Relaxed structures from a DFT study of these cases:
- tricarbonyl(trimethylenemethane)ruthenium adsorbed on a full inhibitor layer of acetylacetone (enol) (bound by Hacac → C5H7O2* + ½ H2; 3.3 per nm²) on bare Mo(110)
- the reaction Ru(tmm)(CO)3 → Ru(tmm)(CO)2* + CO* (Ru(tmm)(CO)3 = tricarbonyl(trimethylenemethane)ruthenium) at a full inhibitor layer of acetylacetone (enol) (bound by Hacac → C5H7O2* + ½ H2; 3.3 per nm²) on bare Mo(110)
- the reaction [C5H7O2]* + Ru(tmm)(CO)3 → [C5H7O2]Ru(tmm)(CO)2* + CO (Ru(tmm)(CO)3 = tricarbonyl(trimethylenemethane)ruthenium) at a full inhibitor layer of acetylacetone (enol) (bound by Hacac → C5H7O2* + ½ H2; 3.3 per nm²) on bare Mo(110)
- the reaction Ru(tmm)(CO)3 → C7H5O3Ru* + H* (by C-H scission; Ru(tmm)(CO)3 = tricarbonyl(trimethylenemethane)ruthenium) at a full inhibitor layer of acetylacetone (enol) (bound by Hacac → C5H7O2* + ½ H2; 3.3 per nm²) on bare Mo(110)
- tricarbonyl(trimethylenemethane)ruthenium adsorbed on a full inhibitor layer of acetylacetone (enol) (bound by Hacac → C5H7O2* + ½ H2; 3.3 per nm²), less one molecule per cell, on bare Mo(110)
- the reaction Ru(tmm)(CO)3 → Ru(tmm)(CO)2* + CO* (Ru(tmm)(CO)3 = tricarbonyl(trimethylenemethane)ruthenium) at a full inhibitor layer of acetylacetone (enol) (bound by Hacac → C5H7O2* + ½ H2; 3.3 per nm²), less one molecule per cell, on bare Mo(110)
- the reaction Ru(tmm)(CO)3 → C7H5O3Ru* + H* (by C-H scission; Ru(tmm)(CO)3 = tricarbonyl(trimethylenemethane)ruthenium) at a full inhibitor layer of acetylacetone (enol) (bound by Hacac → C5H7O2* + ½ H2; 3.3 per nm²), less one molecule per cell, on bare Mo(110)
- the reaction [C5H7O2]* + Ru(tmm)(CO)3 → [C5H7O2]Ru(tmm)(CO)2* + CO (Ru(tmm)(CO)3 = tricarbonyl(trimethylenemethane)ruthenium) at a full inhibitor layer of acetylacetone (enol) (bound by Hacac → C5H7O2* + ½ H2; 3.3 per nm²), less one molecule per cell, on bare Mo(110)

They can include metastable forms and reference structures, such as a clean host or a free molecule. Learned potentials proposed many of the starting structures, and made any amorphous part.

A slab (C32H41Mo88O13Ru), relaxed in r2SCAN+rVV10 with the first 44 atoms held:
175
Lattice="12.9631 0 0 -6.1003 11.8623 0 0 0 30" pbc="T T F"
Mo 6.482 0 6
Mo 9.15 0.539 6
Mo 11.819 1.078 6
Mo 1.525 1.618 6
Mo 4.194 2.157 6
Mo 6.863 2.696 6
Mo 9.532 3.235 6
Mo -0.762 3.774 6
Mo 1.906 4.314 6
Mo 4.575 4.853 6
Mo 7.244 5.392 6
Mo -3.05 5.931 6
Mo -0.381 6.47 6
Mo 2.288 7.01 6
Mo 4.957 7.549 6
Mo 7.625 8.088 6
Mo -2.669 8.627 6
Mo 0 9.166 6
Mo 2.669 9.706 6
Mo 5.338 10.245 6
Mo -4.957 10.784 6
Mo -2.288 11.323 6
Mo 0 0 8.223
Mo 2.669 0.539 8.223
Mo 5.338 1.078 8.223
Mo 8.007 1.618 8.223
Mo 10.676 2.157 8.223
Mo 0.381 2.696 8.223
Mo 3.05 3.235 8.223
Mo 5.719 3.774 8.223
Mo 8.388 4.314 8.223
Mo -1.906 4.853 8.223
Mo 0.763 5.392 8.223
Mo 3.431 5.931 8.223
Mo 6.1 6.47 8.223
Mo 8.769 7.01 8.223
Mo -1.525 7.549 8.223
Mo 1.144 8.088 8.223
Mo 3.813 8.627 8.223
Mo 6.482 9.166 8.223
Mo -3.813 9.706 8.223
Mo -1.144 10.245 8.223
Mo 1.525 10.784 8.223
Mo 4.194 11.323 8.223
Mo 9.147 0.518 10.416
Mo 11.807 1.068 10.424
Mo 6.868 2.676 10.413
Mo 9.524 3.274 10.443
Mo -0.751 3.769 10.434
Mo 1.895 4.33 10.376
Mo 7.255 5.388 10.445
Mo 7.654 8.075 10.388
Mo -2.688 8.658 10.408
Mo 1.542 1.6 10.465
Mo 4.208 2.144 10.501
Mo 4.585 4.853 10.507
Mo -3.03 5.95 10.476
Mo -0.381 6.49 10.484
Mo 2.283 7.03 10.513
Mo 4.961 7.543 10.454
Mo -0.009 9.177 10.495
Mo 2.671 9.697 10.518
Mo 5.356 10.232 10.457
Mo -4.956 10.798 10.507
Mo -2.292 11.319 10.451
Mo 0.389 11.849 10.472
Mo 12.882 0.096 12.61
Mo 5.252 1.108 12.606
Mo 8.047 1.633 12.626
Mo 10.686 2.137 12.565
Mo 0.396 2.789 12.569
Mo 2.906 3.241 12.64
Mo 8.377 4.301 12.615
Mo 0.772 5.431 12.647
Mo 3.523 5.827 12.618
Mo 6.167 6.542 12.642
Mo 8.825 6.942 12.606
Mo -1.586 7.693 12.634
Mo 6.479 9.051 12.589
Mo 1.492 10.84 12.635
Mo 5.909 3.761 12.737
Mo 1.146 8.054 12.733
Mo 3.818 8.665 12.668
Mo -3.83 9.773 12.656
Mo -1.154 10.285 12.655
Mo 4.177 11.316 12.666
Mo 2.584 0.567 12.777
Mo -1.684 4.844 12.765
O 8.773 0.046 14.149
O 9.687 5.46 14.085
O 5.217 2.427 14.245
O -1.389 3.181 14.165
O 4.867 6.374 14.237
O 5.642 11.22 14.21
O 1.226 0.332 14.336
O 0.829 6.534 14.333
O 0.302 10.119 14.319
O 2.57 8.505 14.411
C 7.578 9.788 14.414
C 3.78 4.293 14.503
C 5.125 4.991 14.515
C 9.292 2.394 14.562
C 3.903 2.828 14.589
C -0.453 5.936 14.6
C -2.902 6.762 14.56
C 6.069 9.943 14.554
C 8.355 1.275 14.713
C 10.735 2.173 14.695
C -1.464 7.024 14.691
C -4.482 10.926 14.737
H 8.874 3.331 14.956
H 7.87 8.937 15.017
H 3.037 4.714 15.193
H 8.139 7.111 15.516
H -1.239 7.756 15.472
H 6.549 0.582 15.619
C 0.247 9.821 15.59
H -1.85 9.916 15.624
H 3.662 1.075 15.729
H -0.608 1.22 15.72
H 0.421 4.292 15.732
C 9.208 7.138 15.741
C 2.304 8.423 15.685
C 3.427 2.132 15.825
C 5.887 4.876 15.82
H 6.828 5.427 15.763
C 7.448 1.134 15.885
C 11.312 1.491 15.889
C -0.306 5.098 15.857
C 5.503 9.502 15.871
H 4.421 9.643 15.881
H 2.351 2.234 15.965
H 6.105 3.831 16.035
H 4.005 7.18 16.034
H 10.749 0.591 16.129
H -1.262 4.652 16.13
H -3.484 8.128 16.105
H 5.732 8.455 16.064
H 7.145 2.118 16.239
C -4.109 10.938 16.206
C 1.221 9.09 16.251
C -1.014 10.217 16.265
H -1.074 11.306 16.352
H 9.399 6.419 16.545
C 3.093 7.482 16.535
H -3.263 11.566 16.451
H 5.291 5.287 16.647
H -3.919 9.937 16.586
H 7.962 0.614 16.705
H 3.949 2.522 16.71
H 0.017 5.757 16.674
H 2.484 6.584 16.694
H 5.924 10.107 16.684
H -4.977 11.337 16.746
H 11.257 2.171 16.75
H 8.178 4.141 17.107
H 10.007 4.05 17.232
H 1.048 8.91 17.305
H -1.121 9.771 17.253
H 3.315 7.913 17.513
C 9.051 4.056 17.741
O 6.851 7.298 18.407
C 7.654 6.606 18.841
O -1.575 7.14 18.764
C 8.932 3.393 19
H 6.78 3.649 19.06
C -2.478 6.501 19.062
H 11.067 3.46 19.377
Ru 8.983 5.41 19.52
C 7.679 3.587 19.661
C 10.087 3.48 19.839
H 7.556 3.213 20.67
H 10.028 3.103 20.852
C 8.866 5.936 21.358
O 8.79 6.214 22.465

A slab (C32H41Mo88O13Ru), relaxed in r2SCAN+rVV10 with the first 44 atoms held:
175
Lattice="12.9631 0 0 -6.1003 11.8623 0 0 0 30" pbc="T T F"
Mo 6.482 0 6
Mo 9.15 0.539 6
Mo 11.819 1.078 6
Mo 1.525 1.618 6
Mo 4.194 2.157 6
Mo 6.863 2.696 6
Mo 9.532 3.235 6
Mo -0.762 3.774 6
Mo 1.906 4.314 6
Mo 4.575 4.853 6
Mo 7.244 5.392 6
Mo -3.05 5.931 6
Mo -0.381 6.47 6
Mo 2.288 7.01 6
Mo 4.957 7.549 6
Mo 7.625 8.088 6
Mo -2.669 8.627 6
Mo 0 9.166 6
Mo 2.669 9.706 6
Mo 5.338 10.245 6
Mo -4.957 10.784 6
Mo -2.288 11.323 6
Mo 0 0 8.223
Mo 2.669 0.539 8.223
Mo 5.338 1.078 8.223
Mo 8.007 1.618 8.223
Mo 10.676 2.157 8.223
Mo 0.381 2.696 8.223
Mo 3.05 3.235 8.223
Mo 5.719 3.774 8.223
Mo 8.388 4.314 8.223
Mo -1.906 4.853 8.223
Mo 0.763 5.392 8.223
Mo 3.431 5.931 8.223
Mo 6.1 6.47 8.223
Mo 8.769 7.01 8.223
Mo -1.525 7.549 8.223
Mo 1.144 8.088 8.223
Mo 3.813 8.627 8.223
Mo 6.482 9.166 8.223
Mo -3.813 9.706 8.223
Mo -1.144 10.245 8.223
Mo 1.525 10.784 8.223
Mo 4.194 11.323 8.223
Mo 9.147 0.518 10.416
Mo 11.807 1.068 10.424
Mo 6.868 2.676 10.413
Mo 9.524 3.274 10.443
Mo -0.752 3.769 10.434
Mo 1.895 4.33 10.377
Mo 7.255 5.388 10.444
Mo 7.654 8.075 10.389
Mo -2.688 8.658 10.408
Mo 1.542 1.6 10.465
Mo 4.208 2.143 10.503
Mo 4.584 4.853 10.507
Mo -3.03 5.95 10.476
Mo -0.381 6.49 10.484
Mo 2.283 7.03 10.513
Mo 4.961 7.543 10.454
Mo -0.009 9.177 10.495
Mo 2.671 9.697 10.518
Mo 5.356 10.232 10.457
Mo -4.957 10.798 10.507
Mo -2.292 11.318 10.451
Mo 0.389 11.849 10.471
Mo 12.882 0.096 12.609
Mo 5.252 1.104 12.607
Mo 8.046 1.633 12.625
Mo 10.685 2.137 12.566
Mo 0.397 2.789 12.569
Mo 2.906 3.242 12.64
Mo 8.377 4.302 12.615
Mo 0.772 5.43 12.647
Mo 3.523 5.827 12.619
Mo 6.167 6.542 12.642
Mo 8.824 6.943 12.606
Mo -1.588 7.691 12.634
Mo 6.478 9.051 12.589
Mo 1.492 10.839 12.634
Mo 5.909 3.762 12.736
Mo 1.146 8.053 12.733
Mo 3.818 8.665 12.669
Mo -3.83 9.773 12.655
Mo -1.155 10.287 12.656
Mo 4.176 11.315 12.666
Mo 2.584 0.566 12.778
Mo -1.684 4.844 12.765
O 8.773 0.045 14.149
O 9.686 5.459 14.084
O 5.216 2.43 14.243
O -1.39 3.181 14.166
O 4.868 6.375 14.237
O 5.642 11.22 14.209
O 1.226 0.334 14.337
O 0.828 6.533 14.333
O 0.304 10.113 14.318
O 2.573 8.502 14.412
C 7.579 9.789 14.414
C 3.78 4.294 14.503
C 5.125 4.992 14.514
C 9.29 2.393 14.562
C 3.903 2.83 14.59
C -0.454 5.936 14.601
C -2.902 6.76 14.56
C 6.07 9.943 14.555
C 8.354 1.274 14.713
C 10.734 2.173 14.695
C -1.464 7.023 14.69
C -4.481 10.928 14.736
H 8.872 3.329 14.957
H 7.872 8.938 15.017
H 3.038 4.717 15.193
H 8.138 7.113 15.514
H -1.24 7.756 15.471
H 6.548 0.58 15.616
C 0.249 9.817 15.59
H -1.849 9.916 15.619
H 3.669 1.079 15.734
H -0.61 1.221 15.721
H 0.421 4.292 15.733
C 9.207 7.137 15.74
C 2.306 8.421 15.686
C 3.429 2.135 15.827
C 5.889 4.875 15.818
H 6.829 5.428 15.763
C 7.446 1.131 15.884
C 11.311 1.49 15.889
C -0.306 5.098 15.858
C 5.504 9.502 15.872
H 4.422 9.641 15.881
H 2.352 2.234 15.967
H 6.109 3.83 16.031
H 4.009 7.181 16.038
H 10.748 0.589 16.128
H -1.263 4.653 16.132
H -3.483 8.125 16.107
H 5.735 8.456 16.066
H 7.143 2.114 16.239
C -4.106 10.938 16.204
C 1.223 9.087 16.251
C -1.013 10.213 16.262
H -1.072 11.303 16.353
H -3.263 11.571 16.449
H 9.394 6.415 16.542
C 3.095 7.48 16.537
H 5.292 5.283 16.647
H -3.909 9.938 16.582
H 7.959 0.61 16.703
H 3.949 2.529 16.711
H 0.018 5.757 16.674
H 2.487 6.581 16.694
H 5.924 10.109 16.684
H -4.975 11.331 16.746
H 11.254 2.169 16.751
H 8.173 4.133 17.12
H 10.003 4.048 17.236
H -1.124 9.765 17.249
H 1.05 8.909 17.305
H 3.314 7.911 17.516
C 9.05 4.055 17.749
O 6.846 7.294 18.403
O -1.579 7.153 18.744
C 7.651 6.608 18.84
C 8.939 3.4 19.015
H 6.786 3.651 19.084
C -2.478 6.512 19.051
H 11.075 3.475 19.379
Ru 8.987 5.42 19.521
C 7.689 3.595 19.681
C 10.098 3.496 19.846
H 7.572 3.228 20.693
H 10.045 3.125 20.862
C 8.876 5.958 21.355
O 8.807 6.24 22.461

A slab (C32H41Mo88O13Ru), relaxed in r2SCAN+rVV10 with the first 44 atoms held:
175
Lattice="12.9631 0 0 -6.1003 11.8623 0 0 0 30" pbc="T T F"
Mo 6.482 0 6
Mo 9.15 0.539 6
Mo 11.819 1.078 6
Mo 1.525 1.618 6
Mo 4.194 2.157 6
Mo 6.863 2.696 6
Mo 9.532 3.235 6
Mo -0.762 3.774 6
Mo 1.906 4.314 6
Mo 4.575 4.853 6
Mo 7.244 5.392 6
Mo -3.05 5.931 6
Mo -0.381 6.47 6
Mo 2.288 7.01 6
Mo 4.957 7.549 6
Mo 7.625 8.088 6
Mo -2.669 8.627 6
Mo 0 9.166 6
Mo 2.669 9.706 6
Mo 5.338 10.245 6
Mo -4.957 10.784 6
Mo -2.288 11.323 6
Mo 0 0 8.223
Mo 2.669 0.539 8.223
Mo 5.338 1.078 8.223
Mo 8.007 1.618 8.223
Mo 10.676 2.157 8.223
Mo 0.381 2.696 8.223
Mo 3.05 3.235 8.223
Mo 5.719 3.774 8.223
Mo 8.388 4.314 8.223
Mo -1.906 4.853 8.223
Mo 0.763 5.392 8.223
Mo 3.431 5.931 8.223
Mo 6.1 6.47 8.223
Mo 8.769 7.01 8.223
Mo -1.525 7.549 8.223
Mo 1.144 8.088 8.223
Mo 3.813 8.627 8.223
Mo 6.482 9.166 8.223
Mo -3.813 9.706 8.223
Mo -1.144 10.245 8.223
Mo 1.525 10.784 8.223
Mo 4.194 11.323 8.223
Mo 9.151 0.523 10.445
Mo 11.802 1.063 10.428
Mo 1.521 1.596 10.446
Mo 4.219 2.159 10.448
Mo 6.879 2.683 10.437
Mo 9.524 3.255 10.44
Mo -0.771 3.752 10.428
Mo 1.89 4.333 10.363
Mo 7.623 8.071 10.419
Mo 0.012 9.198 10.448
Mo 5.337 10.247 10.449
Mo 4.579 4.873 10.501
Mo 7.248 5.396 10.457
Mo -3.041 5.919 10.495
Mo -0.393 6.489 10.453
Mo 2.287 7.035 10.513
Mo 4.929 7.55 10.463
Mo -2.664 8.64 10.454
Mo 2.678 9.708 10.523
Mo -4.968 10.778 10.478
Mo -2.313 11.31 10.461
Mo 0.389 11.848 10.478
Mo 0.421 2.725 12.547
Mo -1.478 7.644 12.544
Mo 6.447 9.083 12.521
Mo 2.687 0.598 12.602
Mo 5.258 1.097 12.589
Mo 10.708 2.152 12.613
Mo 2.943 3.22 12.609
Mo 5.802 3.685 12.644
Mo 8.306 4.271 12.647
Mo 0.68 5.386 12.59
Mo 8.831 7.125 12.595
Mo -1.157 10.235 12.648
Mo 1.489 10.788 12.646
Mo 12.904 0.081 12.67
Mo 8.068 1.588 12.652
Mo -1.79 4.808 12.735
Mo 3.403 5.855 12.654
Mo 1.175 8.032 12.706
Mo 3.904 8.674 12.71
Mo 4.222 11.307 12.696
Mo 6.173 6.291 12.844
Mo -3.848 9.772 12.83
C 7.792 5.935 13.962
O -2.499 6.458 13.953
O -4.645 11.641 14.09
O 2.666 11.806 14.168
O 5.282 2.433 14.255
O -1.633 3.303 14.288
O 1.286 6.397 14.268
O 4.65 6.482 14.262
O 0.206 10.171 14.334
O 5.683 11.234 14.278
O 2.538 8.626 14.422
C 3.815 4.283 14.458
C 7.363 9.482 14.538
C 3.971 2.826 14.579
C 5.07 5.143 14.562
C 5.927 9.903 14.586
C 10.661 2.16 14.748
C 9.206 2.255 14.716
O 8.322 5.011 14.686
C 8.333 1.125 14.782
C 0.185 5.625 14.776
C -4.491 10.428 14.83
H 1.237 3.761 15.149
H 3.04 4.685 15.116
H 7.478 8.562 15.108
H 8.763 3.143 15.153
C -2.041 6.753 15.21
H 6.41 0.503 15.504
C -0.784 6.449 15.544
H 3.57 1.016 15.609
H -3.444 8.298 15.587
C 0.147 9.861 15.596
H -0.566 1.364 15.736
C 0.644 4.502 15.687
C 2.229 8.501 15.684
H -1.949 9.85 15.657
C 3.459 2.086 15.782
C 5.22 9.507 15.848
H 4.178 9.824 15.829
C 7.315 0.985 15.86
C 11.334 1.531 15.926
C 5.706 5.066 15.935
H 2.406 2.286 15.977
H 6.262 4.136 16.045
H 3.757 7.04 16.043
H 5.284 8.435 16.007
H -0.228 3.989 16.089
H 6.397 5.894 16.099
C -3.067 7.391 16.062
H 10.872 0.578 16.175
H 7.042 1.975 16.226
H 9.049 6.702 16.16
C 1.14 9.154 16.25
C -1.121 10.21 16.276
C -4.27 10.724 16.29
H -1.231 11.297 16.332
H 1.232 4.892 16.53
H -0.471 6.733 16.549
H -3.402 11.349 16.473
C 2.973 7.557 16.58
H 7.732 0.405 16.693
H 4.043 2.358 16.672
H 4.924 5.101 16.704
H 5.704 10.005 16.698
H -5.15 11.26 16.667
H 11.228 2.203 16.789
H -4.171 9.808 16.874
H 9.247 4.371 17.041
H 2.261 6.82 16.961
H -2.601 7.708 17.024
H 0.968 8.96 17.302
H -1.188 9.797 17.282
H 3.393 8.076 17.444
H -1.479 5.013 17.935
C 8.826 4.647 18.002
H 7.788 4.386 18.166
C 7.578 7.474 18.494
O 6.484 7.83 18.54
Ru 9.334 6.779 18.557
C -1.962 5.298 18.863
C 9.684 4.821 19.123
C -2.867 8.234 19.485
H -1.311 5.521 19.699
O -2.41 9.065 20.138
C 9.045 5.482 20.24
H 8.007 5.254 20.45
H 9.647 5.737 21.104

A slab (C32H41Mo88O13Ru), relaxed in r2SCAN+rVV10 with the first 44 atoms held:
175
Lattice="12.9631 0 0 -6.1003 11.8623 0 0 0 30" pbc="T T F"
Mo 6.482 0 6
Mo 9.15 0.539 6
Mo 11.819 1.078 6
Mo 1.525 1.618 6
Mo 4.194 2.157 6
Mo 6.863 2.696 6
Mo 9.532 3.235 6
Mo -0.762 3.774 6
Mo 1.906 4.314 6
Mo 4.575 4.853 6
Mo 7.244 5.392 6
Mo -3.05 5.931 6
Mo -0.381 6.47 6
Mo 2.288 7.01 6
Mo 4.957 7.549 6
Mo 7.625 8.088 6
Mo -2.669 8.627 6
Mo 0 9.166 6
Mo 2.669 9.706 6
Mo 5.338 10.245 6
Mo -4.957 10.784 6
Mo -2.288 11.323 6
Mo 0 0 8.223
Mo 2.669 0.539 8.223
Mo 5.338 1.078 8.223
Mo 8.007 1.618 8.223
Mo 10.676 2.157 8.223
Mo 0.381 2.696 8.223
Mo 3.05 3.235 8.223
Mo 5.719 3.774 8.223
Mo 8.388 4.314 8.223
Mo -1.906 4.853 8.223
Mo 0.763 5.392 8.223
Mo 3.431 5.931 8.223
Mo 6.1 6.47 8.223
Mo 8.769 7.01 8.223
Mo -1.525 7.549 8.223
Mo 1.144 8.088 8.223
Mo 3.813 8.627 8.223
Mo 6.482 9.166 8.223
Mo -3.813 9.706 8.223
Mo -1.144 10.245 8.223
Mo 1.525 10.784 8.223
Mo 4.194 11.323 8.223
Mo 9.151 0.522 10.445
Mo 11.801 1.063 10.428
Mo 1.521 1.596 10.447
Mo 4.22 2.16 10.448
Mo 6.88 2.683 10.437
Mo 9.525 3.254 10.441
Mo -0.771 3.752 10.428
Mo 1.89 4.332 10.362
Mo 7.623 8.071 10.419
Mo 0.013 9.198 10.448
Mo 4.579 4.874 10.5
Mo 7.249 5.396 10.458
Mo -3.04 5.919 10.495
Mo -0.393 6.489 10.453
Mo 2.287 7.035 10.513
Mo 4.931 7.551 10.461
Mo -2.664 8.64 10.454
Mo 2.679 9.707 10.524
Mo 5.337 10.248 10.451
Mo -4.968 10.779 10.479
Mo -2.312 11.31 10.461
Mo 0.389 11.848 10.478
Mo 0.423 2.722 12.545
Mo -1.478 7.645 12.543
Mo 6.447 9.084 12.523
Mo 2.689 0.597 12.602
Mo 5.259 1.098 12.591
Mo 10.709 2.152 12.616
Mo 2.946 3.22 12.608
Mo 5.803 3.686 12.644
Mo 8.305 4.269 12.648
Mo 0.677 5.386 12.591
Mo 3.407 5.854 12.646
Mo 8.831 7.125 12.595
Mo -1.156 10.235 12.649
Mo 1.487 10.786 12.647
Mo 12.903 0.082 12.672
Mo 8.068 1.588 12.652
Mo -1.787 4.808 12.736
Mo 1.174 8.03 12.706
Mo 3.904 8.672 12.711
Mo 4.223 11.308 12.698
Mo 6.175 6.291 12.844
Mo -3.849 9.772 12.83
C 7.794 5.936 13.962
O -2.5 6.46 13.951
O -4.646 11.643 14.089
O 2.662 11.808 14.166
O 5.284 2.435 14.255
O -1.645 3.308 14.293
O 1.278 6.398 14.271
O 4.648 6.486 14.258
O 0.205 10.166 14.335
O 5.683 11.233 14.28
O 2.537 8.624 14.422
C 3.816 4.285 14.458
C 7.365 9.483 14.54
C 3.972 2.828 14.579
C 5.07 5.147 14.561
C 5.928 9.902 14.589
C 9.199 2.255 14.721
O 8.323 5.01 14.686
C 8.328 1.124 14.785
C 10.654 2.162 14.751
C 0.18 5.622 14.779
C -4.49 10.43 14.829
H 1.243 3.763 15.142
H 3.04 4.687 15.114
H 7.48 8.563 15.109
H 8.755 3.142 15.16
C -2.047 6.747 15.211
H 6.403 0.499 15.499
C -0.792 6.439 15.55
H 3.579 1.018 15.61
H -3.455 8.286 15.587
C 0.147 9.855 15.598
H -0.572 1.368 15.738
C 0.646 4.497 15.685
C 2.23 8.499 15.684
H -1.95 9.848 15.655
C 3.46 2.088 15.781
H 4.18 9.818 15.834
C 7.306 0.981 15.859
C 11.328 1.533 15.928
C 5.704 5.074 15.934
C 5.224 9.509 15.854
H 2.406 2.282 15.972
H 6.267 4.147 16.044
H 3.766 7.047 16.042
H 5.295 8.438 16.019
H -0.223 3.977 16.083
H 6.388 5.906 16.1
C -3.075 7.382 16.064
H 10.867 0.579 16.175
H 7.033 1.969 16.228
H 9.043 6.692 16.169
C 1.141 9.15 16.251
C -1.122 10.2 16.278
C -4.264 10.727 16.288
H -1.23 11.287 16.344
H 1.231 4.887 16.53
H -3.4 11.36 16.464
H -0.487 6.706 16.562
C 2.977 7.555 16.578
H 7.721 0.396 16.691
H 4.04 2.363 16.673
H 4.921 5.1 16.701
H 5.706 10.015 16.699
H -5.146 11.255 16.671
H 11.22 2.203 16.792
H -4.152 9.812 16.871
H 2.268 6.811 16.952
H -2.603 7.706 17.021
H 8.948 4.431 17.075
H 0.969 8.956 17.303
H -1.191 9.778 17.28
H 3.389 8.074 17.447
H -1.664 4.841 17.806
C 8.63 4.745 18.064
H 7.585 4.594 18.305
Ru 9.398 6.808 18.585
C 7.722 7.681 18.607
O 6.673 8.147 18.691
C -2.047 5.159 18.77
C 9.578 4.819 19.121
C -2.609 8.167 19.476
H -1.317 5.303 19.557
O -2.035 8.939 20.11
C 9.09 5.533 20.281
H 8.051 5.411 20.562
H 9.773 5.716 21.101

A slab (C32H41Mo88O13Ru), relaxed in r2SCAN+rVV10 with the first 44 atoms held:
175
Lattice="12.9631 0 0 -6.1003 11.8623 0 0 0 30" pbc="T T F"
Mo 6.482 0 6
Mo 9.15 0.539 6
Mo 11.819 1.078 6
Mo 1.525 1.618 6
Mo 4.194 2.157 6
Mo 6.863 2.696 6
Mo 9.532 3.235 6
Mo -0.762 3.774 6
Mo 1.906 4.314 6
Mo 4.575 4.853 6
Mo 7.244 5.392 6
Mo -3.05 5.931 6
Mo -0.381 6.47 6
Mo 2.288 7.01 6
Mo 4.957 7.549 6
Mo 7.625 8.088 6
Mo -2.669 8.627 6
Mo 0 9.166 6
Mo 2.669 9.706 6
Mo 5.338 10.245 6
Mo -4.957 10.784 6
Mo -2.288 11.323 6
Mo 0 0 8.223
Mo 2.669 0.539 8.223
Mo 5.338 1.078 8.223
Mo 8.007 1.618 8.223
Mo 10.676 2.157 8.223
Mo 0.381 2.696 8.223
Mo 3.05 3.235 8.223
Mo 5.719 3.774 8.223
Mo 8.388 4.314 8.223
Mo -1.906 4.853 8.223
Mo 0.763 5.392 8.223
Mo 3.431 5.931 8.223
Mo 6.1 6.47 8.223
Mo 8.769 7.01 8.223
Mo -1.525 7.549 8.223
Mo 1.144 8.088 8.223
Mo 3.813 8.627 8.223
Mo 6.482 9.166 8.223
Mo -3.813 9.706 8.223
Mo -1.144 10.245 8.223
Mo 1.525 10.784 8.223
Mo 4.194 11.323 8.223
Mo 9.138 0.516 10.437
Mo 11.817 1.076 10.436
Mo 6.857 2.663 10.364
Mo 9.53 3.278 10.417
Mo -3.025 5.935 10.441
Mo -0.387 6.448 10.442
Mo 4.954 7.543 10.443
Mo 7.667 8.071 10.416
Mo -2.679 8.64 10.441
Mo -2.324 11.309 10.445
Mo 0.369 11.84 10.436
Mo 1.546 1.636 10.478
Mo 4.222 2.182 10.462
Mo -0.768 3.757 10.463
Mo 1.9 4.295 10.454
Mo 4.559 4.85 10.503
Mo 7.249 5.406 10.456
Mo 2.273 7.028 10.495
Mo 0.007 9.196 10.493
Mo 2.679 9.706 10.534
Mo 5.347 10.232 10.461
Mo -4.97 10.781 10.477
Mo 8.047 1.592 12.496
Mo 8.3 4.292 12.522
Mo 0.002 0.074 12.627
Mo 2.729 0.593 12.56
Mo 5.267 1.054 12.556
Mo 10.639 2.077 12.591
Mo 5.862 3.734 12.643
Mo 0.679 5.446 12.625
Mo 3.479 5.898 12.592
Mo -1.503 7.593 12.557
Mo 6.429 8.984 12.586
Mo -1.108 10.255 12.642
Mo 0.336 2.754 12.743
Mo 6.082 6.51 12.661
Mo 8.89 7.033 12.7
Mo 1.156 8.044 12.657
Mo 3.81 8.622 12.685
Mo 4.214 11.311 12.693
Mo -1.941 4.799 12.849
Mo -3.844 9.712 12.775
Mo 1.58 10.846 12.799
Mo 2.959 3.215 12.953
H 2.249 4.926 13.614
O -4.561 11.569 14.031
O 9.295 5.242 14.125
O 5.828 2.168 14.175
O -0.025 6.801 14.155
O 5.77 11.162 14.183
O 11.336 3.133 14.273
O 4.9 5.974 14.296
O 2.519 8.316 14.419
O 0.238 10.016 14.368
O 2.892 11.392 14.419
C 9.165 2.012 14.526
C -1.302 6.138 14.517
C -2.441 7.165 14.529
C 7.451 9.446 14.539
C 1.57 2.772 14.616
C 5.343 4.655 14.576
C 6.036 9.866 14.598
C 8.391 0.766 14.676
C 10.62 1.995 14.708
C 4.552 2.339 14.678
C 9.224 6.543 14.745
H 1.408 1.711 14.842
C 4.2 3.719 14.753
C -4.382 10.37 14.786
H 8.634 2.873 14.943
H -2.288 8.049 15.146
H 7.575 8.544 15.122
H 4.382 0.317 15.303
H 7.353 4.686 15.431
H 2.247 5.445 15.456
H 3.572 3.967 15.629
C 0.157 9.592 15.605
H -1.911 10.022 15.603
H 6.627 0.1 15.749
C 4.185 1.315 15.696
C 6.316 4.582 15.735
C 2.288 8.307 15.704
H 12.256 1.095 15.752
C 1.317 3.502 15.828
H 4.25 9.754 15.773
C 7.516 0.702 15.899
C 11.202 1.316 15.893
H -0.636 4.614 15.91
C -1.261 5.492 15.886
C 5.311 9.522 15.856
H 3.138 1.394 15.966
H 7.486 6.794 16.046
H 10.668 0.39 16.095
H -2.268 5.164 16.134
C 8.565 6.672 16.089
H 3.944 6.997 16.088
H 5.451 8.471 16.087
H 7.21 1.696 16.211
H 6.212 3.623 16.244
C 1.684 4.863 16.175
C -4.15 10.645 16.248
C 1.155 8.891 16.251
C -1.112 9.873 16.328
H -3.312 11.301 16.448
H 6.083 5.364 16.458
H 4.791 1.464 16.599
H -0.939 6.217 16.645
H 8.988 7.542 16.593
C 3.189 7.56 16.632
H 8.104 0.248 16.706
H 0.952 5.461 16.694
H 8.773 5.803 16.721
H 5.717 10.115 16.686
H -5.052 11.12 16.657
H 11.094 1.981 16.759
H -4 9.712 16.791
H -1.022 10.783 16.931
H 0.804 1.729 16.98
C 0.865 2.812 17.023
H -1.377 9.06 17.005
H 2.588 6.865 17.219
H 3.667 8.232 17.346
H 0.983 8.692 17.302
H 0.046 3.257 17.582
Ru 2.71 3.745 17.762
C 4.198 4.875 18.207
O 4.979 5.598 18.644
C 3.32 2.169 18.68
O 3.595 1.195 19.225
C 1.705 4.446 19.161
O 1.087 4.858 20.038
